Relaxed structures: I4/mmm BaO2(110) on I-42d CuBS2(110)

5 cells of BaO2(110) on 3 of CuBS2(110), with [001] along [1-10]; the film is strained by +3.3% and +0.9% in the plane and −0.6% along its normal. The learned potential PET-MAD placed the film on the substrate, for up to three pairs of terminations. DFT then relaxed up to 6 Å on each side of the interface, with the rest of the substrate held and the rest of the film rigid, and the same atoms of each slab alone.

The interface (33 B, 35 Ba, 33 Cu, 70 O and 66 S atoms), relaxed in r2SCAN+rVV10:
237
Lattice="4.3286 5.5453 0 -12.8204 5.5453 0 0 0 50.4" pbc="T T F"
S -11.05 6.143 6.602
S -5.333 6.143 6.602
S 0.383 6.143 6.602
S -7.014 3.591 7.226
S -1.297 3.591 7.226
S -8.401 9.137 7.226
Cu -3.304 2.559 7.39
Cu -10.408 8.105 7.39
Cu -4.691 8.105 7.39
B -12.401 5.457 7.532
B -6.685 5.457 7.532
B -0.969 5.457 7.532
S -0.821 0.784 8.628
Cu -10.167 5.575 8.629
Cu -4.451 5.575 8.629
Cu 1.266 5.575 8.629
S -7.925 6.33 8.628
S -2.209 6.33 8.628
B -0.667 2.723 8.824
B -7.771 8.269 8.824
B -2.055 8.269 8.824
S -4.555 3.326 9.048
S 1.162 3.326 9.048
S -5.942 8.872 9.048
S -7.405 3.298 10.4
S -1.689 3.298 10.4
S -8.793 8.843 10.4
B -3.548 2.778 10.598
B 2.168 2.778 10.598
Cu -7.101 5.52 10.6
Cu -1.385 5.52 10.6
B -4.936 8.323 10.598
Cu -8.489 11.065 10.6
S -10.733 6.385 10.752
S -5.016 6.385 10.752
S 0.7 6.385 10.752
S -4.326 3.612 12.16
S 1.391 3.612 12.16
S -5.713 9.158 12.16
Cu -6.41 2.773 12.346
Cu -0.694 2.773 12.346
B -9.962 5.545 12.346
B -4.246 5.545 12.346
B 1.47 5.545 12.346
Cu -7.798 8.318 12.346
S -1.002 0.547 12.532
S -8.107 6.092 12.532
S -2.39 6.092 12.532
S -10.965 6.092 13.919
S -5.248 6.092 13.919
S 0.468 6.092 13.919
B 0 0 14.105
Cu -3.552 2.773 14.105
Cu 2.164 2.773 14.105
B -7.104 5.545 14.105
B -1.388 5.545 14.105
Cu -4.94 8.318 14.105
S -7.184 3.612 14.291
S -1.468 3.612 14.291
S -8.572 9.158 14.291
S -0.774 0.84 15.678
S -7.878 6.385 15.678
S -2.161 6.385 15.678
B -6.41 2.773 15.863
B -0.694 2.773 15.863
Cu -9.962 5.545 15.863
Cu -4.246 5.545 15.863
Cu 1.47 5.545 15.863
B -7.798 8.318 15.863
S -4.554 3.319 16.049
S 1.162 3.319 16.049
S -5.942 8.865 16.049
S -7.413 3.319 17.436
S -1.696 3.319 17.436
S -8.8 8.865 17.436
Cu 0 0 17.622
B -3.552 2.773 17.622
B 2.164 2.773 17.622
Cu -7.104 5.545 17.622
Cu -1.388 5.545 17.622
B -4.94 8.318 17.622
S -10.736 6.385 17.808
S -5.019 6.385 17.808
S 0.697 6.385 17.808
S -4.326 3.612 19.195
S 1.391 3.612 19.195
S -5.713 9.158 19.195
Cu -6.41 2.773 19.381
Cu -0.694 2.773 19.381
B -9.962 5.545 19.381
B -4.246 5.545 19.381
B 1.47 5.545 19.381
Cu -7.798 8.318 19.381
S -1.002 0.547 19.567
S -8.107 6.092 19.567
S -2.39 6.092 19.567
S -10.963 6.099 20.969
S -5.238 6.077 20.98
S 0.469 6.099 20.973
Cu -3.528 2.786 21.133
Cu 2.176 2.788 21.147
B -7.101 5.522 21.126
B 4.325 5.545 21.128
Cu -4.915 8.309 21.118
B -1.398 5.546 21.165
S -7.166 3.589 21.324
S -1.444 3.619 21.32
S -8.559 9.159 21.316
S -0.757 0.868 22.686
S -7.871 6.386 22.681
S -2.111 6.353 22.773
B -0.644 2.818 22.904
B -7.732 8.323 22.874
B -2.014 8.28 22.893
S -4.524 3.398 23.09
S 1.202 3.445 23.112
Cu -10.028 5.728 23.072
Cu -4.295 5.75 23.135
Cu 1.409 5.794 23.097
S -5.904 8.943 23.065
B -3.346 2.347 24.128
B -4.764 7.913 24.132
B -10.445 7.988 24.169
Cu -8.161 10.927 24.314
Cu -6.852 5.343 24.364
S -1.667 3.187 24.472
S -8.704 8.73 24.493
S -3.047 8.703 24.476
Cu -1.479 5.425 25.092
S 0.562 6.439 25.063
S -10.733 6.484 25.09
S -5.127 6.469 25.132
O -1.979 5.533 26.998
Ba -3.624 3.271 27.711
Ba 0.707 4.327 27.802
O -6.181 4.377 27.777
O -1.141 6.456 27.825
Ba -7.902 6.65 27.782
Ba -3.607 7.779 27.785
O -9.599 8.888 27.813
O -1.928 1.066 27.942
O -1.043 2.263 27.91
O -9.572 4.426 27.851
Ba -12.216 5.49 27.888
O -5.281 5.539 27.948
O -6.197 8.828 27.867
O -10.476 7.701 27.982
O -4.072 2.738 30.349
O -3.15 3.908 30.348
O 0.194 3.862 30.44
Ba -5.761 4.964 30.442
O 1.126 5.02 30.425
O -8.335 6.054 30.427
O -4.003 7.142 30.424
O -7.417 7.225 30.418
O -3.089 8.315 30.442
Ba -5.694 9.404 30.445
Ba -1.482 1.664 30.461
O -11.705 6.101 30.457
Ba -1.439 6.093 30.489
Ba -9.989 8.315 30.48
O -8.3 10.481 30.482
O -1.972 1.09 33.116
O -0.98 2.207 33.118
Ba -3.607 3.317 33.117
O -9.538 4.425 33.118
O -6.234 4.417 33.116
Ba 0.689 4.426 33.117
Ba -12.165 5.535 33.117
O -5.243 5.534 33.118
O -1.939 5.526 33.116
Ba -7.869 6.644 33.117
O -0.947 6.643 33.118
O -10.496 7.744 33.116
Ba -3.574 7.753 33.117
O -9.505 8.861 33.118
O -6.201 8.853 33.116
Ba -1.476 1.653 35.78
O -4.103 2.753 35.779
O -3.112 3.871 35.781
O 0.193 3.862 35.779
Ba -5.738 4.98 35.78
O 1.184 4.98 35.781
O -11.669 6.089 35.781
O -8.365 6.08 35.779
Ba -1.442 6.089 35.78
O -7.374 7.198 35.781
O -4.07 7.189 35.779
Ba -10 8.307 35.78
O -3.078 8.307 35.781
Ba -5.705 9.416 35.78
O -8.332 10.517 35.779
O -1.972 1.09 38.442
O -0.98 2.207 38.444
Ba -3.607 3.317 38.443
O -9.538 4.425 38.444
O -6.234 4.417 38.442
Ba 0.689 4.426 38.443
Ba -12.165 5.535 38.443
O -5.243 5.534 38.444
O -1.939 5.526 38.442
Ba -7.869 6.644 38.443
O -0.947 6.643 38.444
O -10.496 7.744 38.442
Ba -3.574 7.753 38.443
O -9.505 8.861 38.444
O -6.201 8.853 38.442
Ba -1.477 1.645 41.107
O -4.064 2.721 41.141
O 0.232 3.83 41.141
O -3.143 3.894 41.142
Ba -5.739 4.973 41.107
O 1.152 5.004 41.142
O -8.326 6.048 41.141
O -11.701 6.113 41.142
Ba -1.444 6.082 41.107
O -7.406 7.222 41.142
O -4.031 7.157 41.141
Ba -10.002 8.3 41.107
O -3.11 8.331 41.142
Ba -5.706 9.409 41.107
O -8.293 10.484 41.141
O -1.93 1.053 43.707
O -1.013 2.227 43.705
Ba -3.607 3.307 43.724
O -9.571 4.445 43.705
O -6.192 4.38 43.707
Ba 0.689 4.416 43.724
Ba -12.165 5.525 43.724
O -1.897 5.49 43.707
O -5.275 5.554 43.705
Ba -7.869 6.634 43.724
O -0.98 6.663 43.705
O -10.454 7.708 43.707
Ba -3.573 7.743 43.724
O -6.159 8.817 43.707
O -9.538 8.881 43.705

The strained slab of I4/mmm BaO2(110) alone (35 Ba and 70 O atoms), relaxed in r2SCAN+rVV10:
105
Lattice="4.3286 5.5453 0 -12.8204 5.5453 0 0 0 30.24" pbc="T T F"
O -1.912 1.097 7.192
O -0.993 2.273 7.192
Ba -3.581 3.348 7.189
O -6.175 4.424 7.192
O -9.551 4.491 7.192
Ba 0.714 4.457 7.189
O -1.879 5.533 7.192
Ba -12.139 5.566 7.189
O -5.256 5.601 7.192
Ba -7.844 6.676 7.189
O -0.96 6.71 7.192
O -10.437 7.752 7.192
Ba -3.548 7.785 7.189
O -9.518 8.928 7.192
O -6.142 8.861 7.192
Ba -1.45 1.683 9.787
O -4.043 2.765 9.778
O -3.121 3.931 9.778
O 0.252 3.874 9.778
Ba -5.712 5.011 9.787
O 1.175 5.04 9.778
O -11.679 6.15 9.778
O -8.306 6.092 9.778
Ba -1.417 6.12 9.787
O -4.01 7.201 9.778
O -7.383 7.259 9.778
Ba -9.975 8.338 9.787
O -3.087 8.368 9.778
Ba -5.679 9.447 9.787
O -8.273 10.528 9.778
O -1.942 1.121 12.456
O -0.951 2.239 12.459
Ba -3.577 3.349 12.457
O -6.205 4.449 12.456
O -9.509 4.457 12.459
Ba 0.718 4.457 12.457
Ba -12.135 5.567 12.457
O -5.213 5.566 12.459
O -1.909 5.558 12.456
Ba -7.84 6.676 12.457
O -0.918 6.675 12.459
O -10.467 7.776 12.456
Ba -3.544 7.785 12.457
O -9.476 8.893 12.459
O -6.171 8.885 12.456
Ba -1.446 1.685 15.12
O -4.073 2.785 15.119
O -3.082 3.902 15.122
O 0.222 3.894 15.119
Ba -5.708 5.012 15.12
O 1.213 5.012 15.122
O -11.64 6.121 15.122
O -8.336 6.112 15.119
Ba -1.413 6.121 15.12
O -7.344 7.23 15.122
O -4.04 7.221 15.119
Ba -9.971 8.339 15.12
O -3.049 8.339 15.122
Ba -5.675 9.448 15.12
O -8.303 10.549 15.119
O -1.942 1.121 17.782
O -0.951 2.239 17.785
Ba -3.577 3.349 17.783
O -6.205 4.449 17.782
O -9.509 4.457 17.785
Ba 0.718 4.457 17.783
Ba -12.135 5.567 17.783
O -5.213 5.566 17.785
O -1.909 5.558 17.782
Ba -7.84 6.676 17.783
O -0.918 6.675 17.785
O -10.467 7.776 17.782
Ba -3.544 7.785 17.783
O -9.476 8.893 17.785
O -6.171 8.885 17.782
Ba -1.447 1.677 20.447
Ba -5.71 5.005 20.447
Ba -1.414 6.114 20.447
Ba -9.972 8.332 20.447
Ba -5.677 9.441 20.447
O -4.035 2.753 20.481
O -3.114 3.926 20.482
O 0.261 3.862 20.481
O 1.182 5.035 20.482
O -11.672 6.145 20.482
O -8.297 6.08 20.481
O -4.001 7.189 20.481
O -7.376 7.254 20.482
O -3.081 8.363 20.482
O -8.264 10.516 20.481
O -1.9 1.085 23.047
O -0.983 2.259 23.046
O -6.163 4.412 23.047
O -9.541 4.477 23.046
O -1.867 5.521 23.047
O -5.246 5.586 23.046
O -0.95 6.695 23.046
O -10.425 7.74 23.047
O -6.129 8.849 23.047
O -9.508 8.913 23.046
Ba -3.577 3.338 23.065
Ba 0.718 4.448 23.065
Ba -12.135 5.557 23.065
Ba -7.84 6.666 23.065
Ba -3.544 7.775 23.065
